Relaxed crystal structures

SnTe (Pnma), relaxed in vdW-DF3-opt2:
{"group": "Pnma", "cell": {"a": 12.29, "b": 4.505, "c": 4.607}, "sites": [["Sn", "4c", 0.1225, 0.25, 0.0776], ["Te", "4c", 0.3627, 0.25, 0.0226]]}

GeSe (Pnma), relaxed in vdW-DF3-opt2:
{"group": "Pnma", "cell": {"a": 10.946, "b": 3.883, "c": 4.377}, "sites": [["Ge", "4c", 0.1226, 0.25, 0.112], ["Se", "4c", 0.355, 0.25, 0.0055]]}

PbS (Fm-3m), relaxed in vdW-DF3-opt2:
{"group": "Fm-3m", "cell": {"a": 5.955}, "sites": [["Pb", "4a", 0, 0, 0], ["S", "4b", 0.5, 0.5, 0.5]]}

GeSi (Pnma), relaxed in vdW-DF3-opt2:
{"group": "Pnma", "cell": {"a": 6.485, "b": 3.919, "c": 6.794}, "sites": [["Si", "4c", 0.0587, 0.25, 0.0803], ["Ge", "4c", 0.4323, 0.25, 0.0866]]}

LaN (P4/nmm), relaxed in vdW-DF3-opt2:
{"group": "P4/nmm", "origin": 2, "cell": {"a": 3.728, "c": 5.282}, "sites": [["La", "2c", 0.25, 0.25, 0.2483], ["N", "2c", 0.25, 0.25, 0.7578]]}

AsP (Pnma), relaxed in vdW-DF3-opt2:
{"group": "Pnma", "cell": {"a": 5.917, "b": 3.547, "c": 8.356}, "sites": [["P", "4c", 0.0798, 0.25, 0.0682], ["As", "4c", 0.4169, 0.25, -0.0871]]}

CuI (Pnma), relaxed in vdW-DF3-opt2:
{"group": "Pnma", "cell": {"a": 6.989, "b": 4.215, "c": 7.053}, "sites": [["Cu", "4c", 0.0952, 0.25, 0.5568], ["I", "4c", 0.7215, 0.25, 0.5809]]}

AuI (Cmcm), relaxed in rev-vdW-DF2:
{"group": "Cmcm", "cell": {"a": 7.289, "b": 8.413, "c": 4.028}, "sites": [["Au", "4c", 0, 0.1047, 0.25], ["I", "4c", 0, 0.6794, 0.25]]}

GaAs (Pnma), relaxed in vdW-DF3-opt2:
{"group": "Pnma", "cell": {"a": 7.743, "b": 4.087, "c": 6.897}, "sites": [["Ga", "4c", 0.1615, 0.25, 0.5933], ["As", "4c", 0.8346, 0.25, 0.6114]]}
